Relaxed surfaces of CuHf4Se4S4 (F-43m)

Miller indices refer to the conventional cell with roughly a = 10.7 Å. A slab's termination, or an adsorbate's site, needn't be the most stable one. Unless it was free, the lattice is the bulk crystal's, which may come from another functional.

A (100) slab with O added as an adsorbate (Cu2Hf8OS8Se8), relaxed in RPBE with the first 13 atoms held:
27
Lattice="7.6776 0 0 0 7.6776 0 0 0 23.225" pbc="T T F"
Se 2.097 0 6.059
Se 5.58 0 6.059
S 2.135 3.839 6.473
S 5.543 3.839 6.473
Hf 3.839 1.926 6.735
Hf 3.839 5.752 6.735
Cu 0 0 7.254
Se 0 1.937 8.948
Se 0 5.741 8.948
S 3.839 2.045 9.15
Hf 1.925 3.839 9.068
Hf 5.752 3.839 9.068
S 3.839 5.632 9.15
S 1.736 0 11.629
S 5.888 0 11.666
Se 1.924 3.839 11.738
Se 5.804 3.839 11.688
Hf 0.071 1.786 11.853
Hf 0.071 5.892 11.853
Cu 3.946 3.839 13.414
Hf 5.642 0 14.144
S 7.544 1.789 14.285
S 7.544 5.889 14.285
Se 3.893 1.815 14.702
Se 3.893 5.863 14.702
Hf 1.802 0 14.86
O 1.497 0 16.599
